Relaxed structures from a DFT study of an adatom of Ti on free-standing monolayer PdSe2 (pentagonal)

They can include metastable forms and reference structures, such as a clean host or a free molecule. Learned potentials proposed many of the starting structures, and made any amorphous part.

A slab (Pd24Se48Ti, charge +2), relaxed in r2SCAN+rVV10:
73
Lattice="16.9274 11.692 0 -16.9274 11.692 0 0 0 18" pbc="T T F"
Se 14.06 10.222 7.386
Se -1.113 1.535 7.864
Se -2.781 4.424 7.994
Se -6.895 7.272 8.195
Se -1.19 7.311 8.195
Se 10.12 13.042 8.24
Se 8.479 16 8.213
Se -2.835 10.192 8.274
Se -1.253 13.096 8.334
Se 4.454 13.072 8.305
Se 2.811 16.023 8.301
Se -1.364 18.825 8.256
Se 4.391 18.937 8.285
Se 2.85 4.336 8.425
Se -14.172 10.215 8.372
Se -8.508 10.204 8.368
Se 2.877 10.162 8.377
Se 4.472 7.242 8.49
Pd 13.535 12.515 8.459
Se -6.906 13.095 8.524
Se -2.956 15.987 8.48
Se 8.612 10.075 8.57
Se -12.57 13.089 8.554
Pd -0.731 21.152 8.639
Se -8.474 16.003 8.656
Pd -0.609 3.69 8.845
Se 10.152 7.201 8.806
Pd -3.428 6.583 8.888
Pd 10.726 15.314 8.891
Pd -9.088 6.54 8.987
Pd -0.608 9.507 9.038
Pd 5.039 15.316 9.028
Pd 2.15 18.257 9.008
Pd 2.21 6.571 9.137
Pd -11.968 9.451 9.13
Pd -6.277 9.461 9.062
Pd -3.448 12.375 9.146
Pd 2.228 12.402 9.075
Pd 7.943 12.366 9.111
Pd -0.668 15.326 9.084
Pd 5.088 9.487 9.2
Pd -14.822 12.424 9.183
Pd 5.005 3.618 9.31
Pd -9.128 12.384 9.26
Pd 7.879 6.542 9.425
Pd 10.827 9.464 9.445
Pd -6.267 15.27 9.398
Pd -3.454 18.174 9.409
Se -3.922 2.979 9.498
Se 16.634 11.734 9.554
Se -5.638 5.86 9.653
Se -0.058 5.891 9.743
Ti 14.093 10.41 9.701
Se 7.278 14.623 9.747
Se 1.407 20.476 9.717
Se -9.723 8.74 9.807
Se -4.037 8.763 9.759
Se 0.002 11.722 9.833
Se 11.486 11.771 9.795
Se 1.574 14.636 9.795
Se 5.63 17.544 9.781
Se -0.046 17.566 9.801
Se 1.509 2.99 9.868
Se 1.591 8.806 9.862
Se -5.651 11.64 9.938
Se 5.693 11.741 9.862
Se -11.345 11.642 10.005
Se 5.621 5.856 10.059
Se 7.271 8.803 10.088
Se -4.024 14.548 10.054
Se -9.726 14.587 10.115
Se -5.61 17.428 10.282
Se -4.048 20.295 10.614

A slab (Pd24Se48Ti), relaxed in r2SCAN+rVV10:
73
Lattice="16.9274 11.692 0 -16.9274 11.692 0 0 0 18" pbc="T T F"
Se -13.466 9.924 7.264
Se 4.38 18.836 8.592
Se -8.494 10.119 8.7
Se -2.856 10.159 8.75
Se 2.8 10.152 8.707
Se -12.675 13.094 8.744
Se -6.878 13.084 8.712
Se -1.239 13.097 8.725
Se 4.418 13.067 8.669
Se -8.491 16.003 8.733
Se 2.777 15.999 8.699
Se -6.87 7.226 8.792
Se -1.247 7.24 8.826
Se 4.389 7.222 8.761
Se 10.073 7.246 8.769
Se 8.487 10.153 8.777
Se 10.094 13.086 8.815
Se -2.817 16.031 8.773
Se 8.472 16.003 8.768
Se -2.803 4.297 8.938
Se -1.143 18.954 8.932
Ti 1.907 22.025 8.933
Se 2.698 4.316 8.96
Se 14.208 10.186 8.992
Se -1.135 1.414 9.189
Pd -11.92 9.402 9.166
Pd -9.117 12.363 9.39
Pd 2.205 12.386 9.45
Pd 5.008 15.294 9.437
Pd 4.963 3.606 9.543
Pd -9.108 6.536 9.492
Pd 7.846 6.536 9.506
Pd -6.286 9.465 9.521
Pd -0.637 9.491 9.517
Pd 5.021 9.46 9.474
Pd -3.453 12.395 9.49
Pd 7.857 12.384 9.506
Pd -6.27 15.31 9.486
Pd -0.613 15.309 9.529
Pd -3.459 6.548 9.601
Pd 2.186 6.595 9.597
Pd 10.697 9.465 9.563
Pd 10.667 15.313 9.597
Pd -3.401 18.244 9.585
Pd 2.232 18.195 9.576
Pd 13.532 12.395 9.751
Pd -0.505 21.151 9.827
Pd -0.619 3.69 9.853
Pd -14.724 12.454 9.902
Se -11.345 11.613 10.04
Se -9.784 8.767 10.2
Se -5.678 11.706 10.247
Se -0.013 11.719 10.237
Se 5.622 11.695 10.209
Se -9.735 14.568 10.192
Se 1.615 14.601 10.243
Se 7.209 14.609 10.237
Se 5.595 17.528 10.192
Se 5.629 5.838 10.263
Se -4.067 8.796 10.295
Se 1.594 8.841 10.29
Se 7.227 8.764 10.259
Se -4.058 14.619 10.252
Se -5.641 17.531 10.263
Se -4.071 2.938 10.438
Se -5.681 5.863 10.352
Se -0.028 5.964 10.433
Se 11.269 11.69 10.356
Se 0.041 17.485 10.387
Se -4.033 20.448 10.386
Se 1.599 3.161 10.717
Se -16.886 11.663 10.736
Se 1.756 20.36 10.662

A slab (Pd24Se48Ti), relaxed in r2SCAN+rVV10:
73
Lattice="16.9274 11.692 0 -16.9274 11.692 0 0 0 18" pbc="T T F"
Se -2.298 21.498 7.282
Se -1.395 1.48 8.582
Se -1.236 18.737 8.588
Se -14.09 10.123 8.739
Se 2.803 4.313 8.828
Se -1.25 7.243 8.826
Se -2.845 10.167 8.818
Se -12.536 13.077 8.849
Se -1.229 13.065 8.793
Se -2.87 15.98 8.812
Se 2.836 15.98 8.813
Se 4.456 18.9 8.824
Se 4.425 7.235 8.875
Se -6.887 7.257 8.878
Se 2.838 10.145 8.864
Se -8.496 10.17 8.851
Se -6.889 13.097 8.863
Se 4.454 13.065 8.885
Se -8.46 16.026 8.897
Pd -0.472 20.999 8.925
Se -2.953 4.35 8.962
Se 10.119 7.257 8.999
Se 8.558 10.183 9.037
Se 8.469 15.995 8.961
Se 10.122 13.118 9.158
Pd -14.775 12.354 9.449
Pd -0.686 3.622 9.529
Ti 14.192 10.362 9.497
Pd -0.625 15.289 9.54
Pd 2.216 18.212 9.524
Pd 5.004 3.611 9.616
Pd 2.19 6.531 9.6
Pd -3.458 6.612 9.642
Pd -11.907 9.451 9.586
Pd -6.28 9.497 9.614
Pd -0.623 9.466 9.575
Pd -9.107 12.395 9.615
Pd -3.441 12.393 9.581
Pd 2.216 12.378 9.594
Pd -6.255 15.309 9.649
Pd 5.031 15.3 9.645
Pd -3.406 18.198 9.64
Pd -9.093 6.548 9.654
Pd 7.874 6.547 9.687
Pd 5.049 9.457 9.651
Pd 13.399 12.558 9.674
Pd 10.757 9.477 9.821
Pd 7.881 12.396 9.79
Se 16.758 11.598 9.913
Pd 10.66 15.392 9.851
Se 1.52 2.87 10.241
Se 1.546 20.447 10.213
Se -0.039 5.834 10.327
Se -0.012 11.694 10.326
Se 1.585 14.609 10.317
Se -0.011 17.529 10.254
Se 5.634 5.837 10.38
Se -9.698 8.784 10.383
Se -4.051 8.839 10.385
Se 1.582 8.761 10.354
Se -11.326 11.681 10.366
Se -5.659 11.714 10.367
Se 5.635 11.68 10.432
Se -9.704 14.619 10.38
Se -4.03 14.607 10.377
Se 5.617 17.539 10.4
Se -5.672 5.96 10.467
Se 7.255 8.765 10.46
Se 7.225 14.633 10.482
Se -5.597 17.503 10.454
Se 11.355 11.668 10.633
Se -4.045 3.169 10.711
Se -3.985 20.368 10.718

A slab (Pd24Se48Ti), relaxed in r2SCAN+rVV10:
73
Lattice="16.9274 11.692 0 -16.9274 11.692 0 0 0 18" pbc="T T F"
Se -0.546 1.729 7.238
Se -2.857 4.322 8.21
Se -2.801 10.19 8.345
Se -6.884 7.234 8.35
Se -1.17 7.246 8.37
Se -8.49 10.175 8.37
Se -6.882 13.123 8.401
Se -1.202 13.12 8.438
Se 2.789 4.325 8.524
Se -12.589 13.07 8.502
Se -8.481 16.046 8.502
Se 2.817 15.994 8.501
Se 8.487 15.958 8.537
Se -2.815 16.079 8.49
Se 4.408 18.926 8.498
Se 4.378 7.232 8.611
Se 10.059 7.283 8.603
Se -14.177 10.146 8.647
Se 2.803 10.145 8.57
Se 4.418 13.065 8.566
Se -1.199 19.04 8.642
Se 8.447 10.149 8.664
Se 14.184 10.256 8.705
Se 10.089 13.018 8.722
Pd -0.549 3.653 8.861
Pd -3.407 6.558 9.014
Pd -6.261 9.474 9.084
Pd -3.431 12.41 9.129
Pd -9.064 6.532 9.193
Pd -11.91 9.462 9.248
Pd -0.621 9.474 9.196
Pd -9.092 12.397 9.164
Pd -6.259 15.332 9.222
Pd -0.616 15.34 9.247
Pd 4.995 3.605 9.268
Pd 2.154 6.536 9.327
Pd 7.834 6.55 9.337
Pd 2.186 12.384 9.29
Pd 5.032 15.309 9.281
Pd 10.717 15.309 9.277
Pd 2.213 18.216 9.299
Pd -3.419 18.289 9.341
Ti -1.213 1.177 9.381
Pd 5.002 9.456 9.37
Pd -14.75 12.389 9.419
Pd 7.822 12.386 9.383
Pd 10.652 9.48 9.473
Pd 13.421 12.39 9.513
Pd -0.559 21.2 9.576
Se -5.599 5.885 9.844
Se -4.037 8.777 9.817
Se -9.664 8.776 9.911
Se -5.648 11.694 9.863
Se -4.039 14.622 9.939
Se 1.536 2.956 10.025
Se -3.889 3.051 9.977
Se -0.121 5.828 9.979
Se -11.291 11.697 9.969
Se -0.053 11.708 9.987
Se -9.697 14.604 9.972
Se 1.591 14.622 10.022
Se 5.657 17.547 9.996
Se 5.621 5.813 10.074
Se 1.549 8.773 10.074
Se 5.601 11.692 10.119
Se 7.239 14.632 10.082
Se -5.636 17.539 10.051
Se 0.001 17.541 10.072
Se 7.21 8.757 10.154
Se 1.668 20.393 10.208
Se -4.019 20.496 10.179
Se 11.101 11.688 10.41
Se -16.671 11.55 10.762

A slab (Pd24Se48Ti, net moment 2 μB), relaxed in r2SCAN+rVV10:
73
Lattice="16.9274 11.692 0 -16.9274 11.692 0 0 0 18" pbc="T T F"
Se -1.537 1.53 7.082
Se -2.955 4.429 7.531
Se -1.237 7.284 7.736
Se -2.855 10.223 7.847
Se -6.934 7.292 7.866
Se 2.83 10.125 7.97
Se -8.534 10.202 8.045
Se -1.224 13.124 7.957
Se 4.436 13.063 8.018
Se 10.079 13.063 8.021
Se 8.405 16.001 7.951
Se 4.398 7.188 8.083
Se 8.497 10.135 8.141
Se -6.92 13.138 8.081
Se 2.82 15.982 8.055
Se -2.807 16.086 8.118
Se 2.743 4.216 8.155
Se 10.075 7.275 8.205
Se -8.5 16.023 8.169
Se 4.411 18.925 8.187
Pd -0.772 3.616 8.257
Se 14.376 10.232 8.344
Se -12.667 13.031 8.33
Se -1.122 19.018 8.35
Pd -3.464 6.604 8.468
Se -14.176 10.077 8.516
Pd -0.646 9.476 8.594
Pd 13.538 12.487 8.626
Pd 10.655 15.349 8.616
Pd 2.141 6.487 8.716
Pd -6.283 9.5 8.672
Pd -3.443 12.424 8.701
Pd 2.208 12.351 8.734
Pd -9.085 6.54 8.751
Pd 5.018 9.438 8.81
Pd 7.87 12.376 8.816
Pd -0.606 15.307 8.832
Pd 5.037 15.285 8.805
Pd 7.838 6.552 8.926
Pd 10.739 9.516 8.912
Pd -9.118 12.409 8.883
Pd -6.262 15.343 8.876
Pd 4.941 3.585 8.982
Pd -11.895 9.433 9.016
Pd 2.233 18.154 8.982
Pd -3.378 18.297 8.958
Ti -0.596 0.915 9.207
Se -3.991 3.073 9.208
Se -0.138 5.788 9.245
Se -5.647 5.899 9.306
Se -4.042 8.796 9.344
Pd -14.791 12.268 9.346
Se 1.526 8.733 9.415
Se -0.031 11.672 9.433
Pd -0.475 21.133 9.448
Se -5.642 11.698 9.489
Se 5.637 11.679 9.544
Se 1.612 14.558 9.541
Se 7.267 14.614 9.532
Se 5.597 5.838 9.635
Se -9.63 8.753 9.597
Se 7.22 8.781 9.648
Se 11.365 11.784 9.583
Se -4.032 14.624 9.562
Se 5.676 17.495 9.611
Se 1.105 2.797 9.716
Se -11.289 11.677 9.743
Se -9.724 14.623 9.679
Se 0.024 17.457 9.749
Se -5.607 17.56 9.666
Se -3.983 20.533 9.725
Se 1.727 20.253 10.05
Se 0.396 22.951 10.918

A slab (Pd24Se48Ti, charge +1, net moment 1 μB), relaxed in r2SCAN+rVV10:
73
Lattice="16.9274 11.692 0 -16.9274 11.692 0 0 0 18" pbc="T T F"
Se 14.036 10.135 7.358
Se -1.181 1.468 7.496
Se -2.821 4.385 7.543
Se -6.929 7.261 7.707
Se -1.193 7.303 7.685
Se -2.816 10.196 7.762
Se 10.058 13.076 7.817
Se 8.414 16.014 7.795
Se 2.856 4.348 7.905
Se -8.537 10.193 7.866
Se -1.224 13.121 7.95
Se -14.2 10.177 8.023
Se 2.909 10.188 8.011
Se -12.567 13.088 8.04
Se -6.913 13.091 7.959
Se 4.471 13.086 8.049
Se 4.35 18.935 7.994
Se 4.489 7.277 8.052
Se 2.797 16.035 8.065
Pd 13.517 12.469 8.188
Se -8.468 16.036 8.177
Se -2.92 16.007 8.151
Se -1.389 18.864 8.166
Pd -0.635 3.669 8.372
Pd -3.432 6.577 8.378
Se 8.754 10.127 8.391
Pd 10.671 15.324 8.417
Pd -6.293 9.459 8.524
Pd -9.102 6.555 8.582
Pd 2.218 6.573 8.644
Se 10.174 7.222 8.563
Pd -0.606 9.494 8.557
Pd -0.764 21.185 8.578
Pd -11.969 9.466 8.745
Pd -14.814 12.428 8.714
Pd -9.125 12.39 8.731
Pd -3.443 12.363 8.657
Pd 5.008 3.624 8.793
Pd 5.113 9.499 8.842
Pd 2.234 12.399 8.76
Pd 7.974 12.4 8.84
Pd -0.658 15.32 8.805
Pd 5.038 15.332 8.76
Pd 2.136 18.263 8.798
Pd -6.283 15.236 8.911
Pd 7.887 6.547 9.034
Se -3.996 2.969 9.063
Se -5.639 5.868 9.154
Se -0.058 5.878 9.223
Se -4.052 8.762 9.216
Se 16.694 11.793 9.23
Pd -3.477 18.108 9.226
Se 1.509 2.998 9.345
Se -9.707 8.773 9.383
Se 1.578 8.782 9.41
Pd 10.887 9.398 9.412
Se -5.668 11.634 9.38
Se -0.013 11.687 9.425
Se 7.3 14.663 9.41
Se -11.334 11.68 9.522
Se 1.57 14.611 9.533
Se 5.65 17.569 9.466
Se 1.438 20.51 9.505
Se 5.614 5.845 9.592
Se 5.719 11.734 9.585
Se -4.055 14.498 9.607
Se -9.727 14.587 9.594
Se -0.036 17.537 9.62
Se 7.282 8.794 9.748
Ti 13.794 10.256 9.695
Se 11.812 11.647 9.891
Se -5.67 17.311 9.963
Se -4.132 20.036 10.642

A slab (Pd24Se48Ti, charge +1, net moment 1 μB), relaxed in r2SCAN+rVV10:
73
Lattice="16.9274 11.692 0 -16.9274 11.692 0 0 0 18" pbc="T T F"
Se -13.541 9.933 7.287
Se 4.386 18.82 8.604
Se -8.495 10.147 8.728
Se 2.807 10.161 8.739
Se 4.415 13.068 8.714
Se 2.77 15.99 8.742
Se 2.758 4.354 8.818
Se -6.873 7.23 8.776
Se -1.25 7.249 8.783
Se 4.403 7.246 8.761
Se 10.083 7.245 8.818
Se -2.85 10.171 8.762
Se 8.49 10.155 8.801
Se -12.667 13.118 8.775
Se -6.881 13.082 8.783
Se -1.237 13.099 8.781
Se 10.09 13.084 8.814
Se -8.474 16.009 8.777
Se -2.823 16.023 8.833
Se 8.466 16.005 8.778
Se -2.812 4.293 8.902
Ti 1.794 22.005 8.903
Se 14.184 10.153 8.993
Se -1.147 18.943 8.969
Se -1.134 1.376 9.091
Pd -11.956 9.401 9.171
Pd 4.995 3.629 9.503
Pd -9.108 6.543 9.494
Pd 7.851 6.546 9.539
Pd -6.288 9.463 9.53
Pd -0.632 9.484 9.525
Pd 5.028 9.472 9.508
Pd -9.126 12.379 9.453
Pd -3.453 12.395 9.54
Pd 2.202 12.386 9.5
Pd 7.859 12.388 9.529
Pd 5.008 15.297 9.472
Pd -3.457 6.546 9.566
Pd 2.186 6.591 9.56
Pd 10.699 9.469 9.598
Pd -6.268 15.307 9.555
Pd -0.614 15.309 9.588
Pd 10.668 15.315 9.586
Pd -3.403 18.239 9.641
Pd 2.236 18.197 9.598
Pd -0.607 3.665 9.727
Pd 13.537 12.382 9.714
Pd -0.527 21.146 9.85
Pd -14.659 12.444 9.978
Se -11.376 11.607 10.052
Se -9.807 8.776 10.187
Se -9.727 14.598 10.245
Se 5.6 17.534 10.214
Se -5.678 5.867 10.331
Se 5.628 5.852 10.265
Se -4.064 8.785 10.286
Se 1.597 8.823 10.298
Se 7.238 8.776 10.295
Se -5.674 11.691 10.299
Se -0.015 11.706 10.284
Se 5.629 11.702 10.253
Se -4.054 14.615 10.322
Se 1.615 14.601 10.301
Se 7.215 14.615 10.262
Se -5.641 17.531 10.325
Se -4.063 2.929 10.402
Se -0.041 5.945 10.366
Se 11.277 11.703 10.361
Se 0.049 17.493 10.433
Se -4.036 20.45 10.434
Se 1.618 3.118 10.485
Se -16.901 11.694 10.713
Se 1.766 20.383 10.655

A slab (Pd24Se48Ti, charge +1, net moment 3 μB), relaxed in r2SCAN+rVV10:
73
Lattice="16.9274 11.692 0 -16.9274 11.692 0 0 0 18" pbc="T T F"
Se 14.388 10.289 7.093
Se -1.11 1.504 7.524
Se -2.823 4.352 7.718
Se 2.872 4.373 7.841
Se -1.198 7.3 7.835
Se -6.881 7.194 7.924
Se -2.831 10.197 7.919
Se -12.461 13.079 7.904
Se 4.481 7.282 8.022
Se -14.139 10.143 7.984
Se -8.491 10.139 7.964
Se -6.869 13.056 7.998
Se 2.862 10.216 8.063
Se 4.448 13.097 8.149
Se -1.247 13.169 8.103
Se 8.474 15.95 8.057
Se 4.374 18.904 8.092
Se 10.133 12.974 8.16
Se -8.466 16.007 8.15
Se 2.791 16.043 8.178
Se 8.607 10.11 8.334
Pd 13.635 12.383 8.258
Se -2.932 16.097 8.327
Se -1.504 18.999 8.34
Pd -0.593 3.679 8.453
Se 10.125 7.152 8.49
Pd -3.411 6.551 8.568
Pd -14.708 12.426 8.587
Pd -0.67 21.254 8.621
Pd 5.028 3.617 8.714
Pd 2.229 6.578 8.653
Pd -6.263 9.425 8.679
Pd -0.613 9.5 8.677
Pd -9.09 12.361 8.745
Pd 10.731 15.252 8.694
Pd -9.074 6.512 8.759
Pd -11.926 9.454 8.768
Pd -3.45 12.381 8.796
Pd 5.06 9.485 8.87
Pd 2.207 12.42 8.857
Pd -6.287 15.228 8.933
Pd 5.031 15.322 8.898
Pd -0.677 15.376 8.944
Pd 2.135 18.285 8.88
Pd 7.84 6.51 8.988
Pd 7.927 12.354 8.975
Se -0.058 0.147 9.184
Se -3.918 2.868 9.24
Ti 13.488 9.685 9.235
Se 1.597 2.976 9.282
Se -0.012 5.871 9.322
Pd 10.749 9.344 9.314
Se -5.589 5.809 9.378
Se -4.026 8.751 9.398
Pd -3.581 18.204 9.443
Se -9.69 8.753 9.479
Se 1.588 8.778 9.47
Se -5.675 11.63 9.484
Se -11.322 11.695 9.483
Se -0.026 11.7 9.532
Se 5.574 5.828 9.569
Se -9.727 14.565 9.554
Se 1.556 14.64 9.648
Se 7.273 14.608 9.604
Se 5.648 17.559 9.605
Se 1.517 20.554 9.551
Se 7.231 8.746 9.726
Se 11.765 11.562 9.725
Se 5.66 11.703 9.67
Se -4.08 14.531 9.717
Se -0.066 17.61 9.706
Se -5.791 17.319 10.018
Se -4.467 20.009 10.907

A slab (Pd24Se48Ti, charge +2), relaxed in HSE06:
73
Lattice="17.0428 11.6918 0 -17.0428 11.6918 0 0 0 17" pbc="T T F"
Se 14.169 10.218 6.916
Se -1.159 1.532 7.388
Se -2.794 4.418 7.543
Se -6.955 7.261 7.741
Se -1.219 7.3 7.743
Se -2.847 10.183 7.812
Se 10.169 13.041 7.769
Se 4.474 13.062 7.845
Se 2.838 16.013 7.835
Se 8.543 15.992 7.765
Se -1.358 18.813 7.776
Se 4.417 18.922 7.813
Se 2.874 4.333 7.939
Se -14.26 10.208 7.891
Se -8.56 10.192 7.896
Se 2.899 10.156 7.91
Se -1.268 13.085 7.868
Se 4.484 7.239 8.013
Pd 13.616 12.505 7.975
Se -6.969 13.087 8.037
Se -2.958 15.984 7.99
Se 8.655 10.069 8.094
Se -12.674 13.079 8.064
Pd -0.726 21.144 8.125
Se -8.534 15.996 8.167
Se 10.195 7.204 8.319
Pd -0.614 3.689 8.362
Pd -3.459 6.58 8.419
Pd 10.795 15.311 8.418
Pd -9.155 6.536 8.511
Pd 5.07 15.309 8.549
Pd 2.172 18.249 8.518
Pd 2.22 6.568 8.643
Pd -12.049 9.445 8.63
Pd -6.324 9.459 8.576
Pd -0.616 9.502 8.557
Pd -3.476 12.374 8.649
Pd 2.24 12.397 8.59
Pd 7.983 12.362 8.624
Pd -0.671 15.321 8.591
Pd 5.112 9.483 8.715
Pd -14.925 12.418 8.683
Pd 5.036 3.615 8.8
Pd -9.195 12.38 8.755
Pd 7.923 6.536 8.921
Pd -6.318 15.269 8.879
Pd -3.475 18.171 8.897
Se -3.96 2.967 8.999
Pd 10.87 9.465 8.956
Se 16.752 11.723 9.016
Se -5.676 5.859 9.162
Se -0.049 5.885 9.242
Ti 14.179 10.381 9.209
Se 1.406 20.478 9.192
Se 1.52 2.991 9.344
Se -9.804 8.743 9.3
Se -4.08 8.767 9.258
Se 0.009 11.721 9.329
Se 11.546 11.782 9.276
Se 1.573 14.634 9.289
Se 7.313 14.618 9.253
Se 5.672 17.542 9.28
Se -0.028 17.562 9.289
Se 1.592 8.804 9.353
Se -5.686 11.647 9.416
Se 5.733 11.739 9.365
Se 5.662 5.852 9.535
Se -11.421 11.643 9.476
Se -4.072 14.557 9.519
Se 7.304 8.798 9.576
Se -9.807 14.588 9.587
Se -5.642 17.432 9.741
Se -4.106 20.294 10.084

A slab (Pd24Se48Ti), relaxed in HSE06:
73
Lattice="17.0428 11.6918 0 -17.0428 11.6918 0 0 0 17" pbc="T T F"
Se -13.544 9.931 6.802
Se 4.411 18.825 8.16
Se 4.423 7.226 8.333
Se -8.531 10.115 8.271
Se -2.862 10.156 8.336
Se 2.836 10.151 8.296
Se -12.743 13.088 8.298
Se -6.92 13.08 8.294
Se -1.255 13.089 8.322
Se 4.444 13.061 8.266
Se -8.53 15.998 8.311
Se 2.814 15.992 8.285
Se 8.54 15.997 8.342
Se -6.921 7.22 8.361
Se -1.263 7.241 8.387
Se 10.137 7.239 8.361
Se 8.551 10.146 8.362
Se 10.15 13.076 8.387
Se -2.833 16.018 8.376
Se -2.821 4.297 8.476
Se 2.747 4.319 8.495
Se -1.178 18.938 8.516
Ti 1.951 22.026 8.453
Se 14.292 10.164 8.554
Se -1.172 1.405 8.695
Pd -11.978 9.398 8.685
Pd -9.166 12.362 8.936
Pd -9.161 6.535 9.044
Pd 5.06 9.46 9.042
Pd 2.224 12.385 9.02
Pd 5.05 15.293 9.002
Pd 5.01 3.605 9.077
Pd -3.479 6.546 9.14
Pd 7.902 6.533 9.066
Pd 2.21 6.591 9.127
Pd -6.321 9.46 9.075
Pd -0.637 9.487 9.074
Pd 10.765 9.462 9.13
Pd -3.474 12.39 9.065
Pd 7.912 12.382 9.068
Pd -6.309 15.306 9.058
Pd -0.617 15.304 9.099
Pd 10.742 15.309 9.139
Pd 2.247 18.195 9.125
Pd -3.434 18.235 9.161
Pd 13.615 12.389 9.276
Pd -0.623 3.685 9.35
Pd -14.825 12.462 9.411
Pd -0.534 21.142 9.358
Se -11.395 11.611 9.552
Se -9.848 8.771 9.726
Se -9.802 14.569 9.719
Se 5.652 17.533 9.723
Se 5.678 5.838 9.79
Se -4.099 8.791 9.83
Se 1.597 8.832 9.82
Se 7.271 8.763 9.802
Se -5.704 11.702 9.79
Se 0.002 11.714 9.783
Se 5.676 11.697 9.763
Se -4.096 14.615 9.813
Se 1.617 14.604 9.786
Se 7.258 14.612 9.776
Se -5.677 17.53 9.822
Se -4.098 2.938 9.941
Se -5.703 5.859 9.872
Se -0.01 5.948 9.928
Se 11.356 11.694 9.89
Se 0.053 17.486 9.923
Se -4.075 20.448 9.93
Se 1.598 3.161 10.198
Se -17.005 11.67 10.189
Se 1.719 20.37 10.165

A slab (Pd24Se48Ti), relaxed in HSE06:
73
Lattice="17.0428 11.6918 0 -17.0428 11.6918 0 0 0 17" pbc="T T F"
Se -2.299 21.515 6.813
Se -1.404 1.469 8.126
Se -1.241 18.74 8.101
Se -14.164 10.123 8.264
Se -1.241 13.06 8.321
Se -2.871 15.984 8.329
Se 2.872 15.971 8.336
Se 4.487 18.895 8.349
Se 2.836 4.308 8.365
Se -1.259 7.24 8.363
Se 4.446 7.23 8.422
Se -6.939 7.254 8.413
Se 2.866 10.139 8.406
Se -8.539 10.167 8.385
Se -2.848 10.163 8.351
Se -12.624 13.072 8.383
Se -6.943 13.095 8.394
Se 4.477 13.057 8.427
Se -8.512 16.022 8.44
Pd -0.457 20.996 8.414
Se -2.949 4.349 8.485
Se 10.164 7.253 8.536
Se 8.53 15.991 8.494
Se 8.601 10.176 8.582
Se 10.166 13.107 8.691
Pd -0.683 3.618 9.045
Ti 14.297 10.365 9.013
Pd -14.865 12.351 8.962
Pd -0.623 15.29 9.037
Pd 2.244 18.207 9.021
Pd 5.042 3.61 9.134
Pd 2.208 6.529 9.12
Pd -3.474 6.609 9.15
Pd -11.978 9.449 9.092
Pd -6.317 9.496 9.122
Pd -0.624 9.466 9.091
Pd -9.163 12.394 9.127
Pd -3.46 12.394 9.084
Pd 2.232 12.376 9.108
Pd -3.427 18.206 9.136
Pd -9.151 6.547 9.166
Pd 7.921 6.544 9.213
Pd 5.078 9.454 9.181
Pd 13.491 12.55 9.19
Pd -6.294 15.311 9.156
Pd 5.068 15.297 9.159
Pd 10.803 9.473 9.341
Pd 7.924 12.394 9.314
Se 16.898 11.59 9.396
Pd 10.73 15.389 9.354
Se 1.535 2.873 9.735
Se 0.009 17.532 9.72
Se 1.562 20.444 9.685
Se -0.026 5.834 9.822
Se -5.681 11.718 9.85
Se -0.002 11.699 9.816
Se -4.062 14.615 9.849
Se 1.59 14.613 9.797
Se 5.679 5.835 9.885
Se -5.692 5.954 9.948
Se -9.768 8.787 9.872
Se -4.086 8.839 9.87
Se 1.585 8.762 9.852
Se -11.387 11.681 9.853
Se 5.675 11.683 9.942
Se -9.777 14.62 9.878
Se -5.621 17.509 9.937
Se 5.67 17.54 9.887
Se 7.288 8.765 9.97
Se 7.267 14.637 9.979
Se 11.424 11.669 10.119
Se -4.088 3.165 10.181
Se -4.038 20.38 10.187

A slab (Pd24Se48Ti, net moment 2 μB), relaxed in HSE06:
73
Lattice="17.0428 11.6918 0 -17.0428 11.6918 0 0 0 17" pbc="T T F"
Se -1.654 1.692 6.577
Se -2.96 4.474 7.241
Se -1.267 7.299 7.517
Se -6.988 7.296 7.627
Se 10.105 13.078 7.615
Se 4.397 7.19 7.733
Se 2.835 10.132 7.716
Se 8.55 10.137 7.731
Se -2.861 10.22 7.671
Se 8.447 16.017 7.659
Se 2.754 4.205 7.762
Se 10.138 7.264 7.791
Se -8.569 10.184 7.786
Se -6.951 13.121 7.789
Se -1.234 13.111 7.772
Se 4.434 13.068 7.769
Se -8.531 16.007 7.78
Pd -0.776 3.636 7.917
Se 14.527 10.243 7.863
Se -12.699 13 7.905
Se 2.84 15.983 7.865
Se -2.799 16.065 7.861
Se 4.436 18.908 7.982
Se -1.126 18.998 8.05
Pd 13.593 12.49 8.099
Pd -3.495 6.615 8.225
Se -14.236 10.049 8.213
Pd 10.709 15.349 8.245
Pd 2.148 6.478 8.395
Pd -6.321 9.501 8.425
Pd -0.644 9.476 8.379
Pd 10.808 9.518 8.446
Pd 7.916 12.371 8.433
Ti -0.626 0.7 8.505
Pd 4.985 3.571 8.544
Pd -9.146 6.544 8.487
Pd 7.897 6.545 8.494
Pd 5.051 9.433 8.456
Pd -9.165 12.41 8.548
Pd -3.466 12.428 8.477
Pd 2.217 12.352 8.503
Pd -6.301 15.348 8.528
Pd -0.605 15.305 8.604
Pd 5.071 15.281 8.551
Pd -3.398 18.303 8.596
Pd -11.958 9.431 8.736
Se -4.057 3.041 8.776
Pd 2.247 18.165 8.757
Se -0.124 5.784 8.942
Pd -14.842 12.291 8.896
Se -5.687 5.874 8.995
Se 1.266 2.846 9.137
Se 1.549 8.718 9.125
Se -4.09 8.798 9.113
Se 11.447 11.782 9.085
Pd -0.471 21.144 9.078
Se 5.655 5.825 9.199
Se 7.28 8.774 9.207
Se -5.684 11.712 9.209
Se -0.015 11.67 9.21
Se 5.701 11.661 9.192
Se 7.319 14.598 9.191
Se -4.005 20.575 9.232
Se -9.696 8.763 9.316
Se -9.798 14.643 9.255
Se -4.084 14.648 9.266
Se 1.613 14.561 9.308
Se 5.739 17.486 9.347
Se -5.647 17.589 9.255
Se -11.353 11.702 9.369
Se 0.02 17.48 9.469
Se 1.714 20.304 9.747
Se 0.412 23.083 10.423
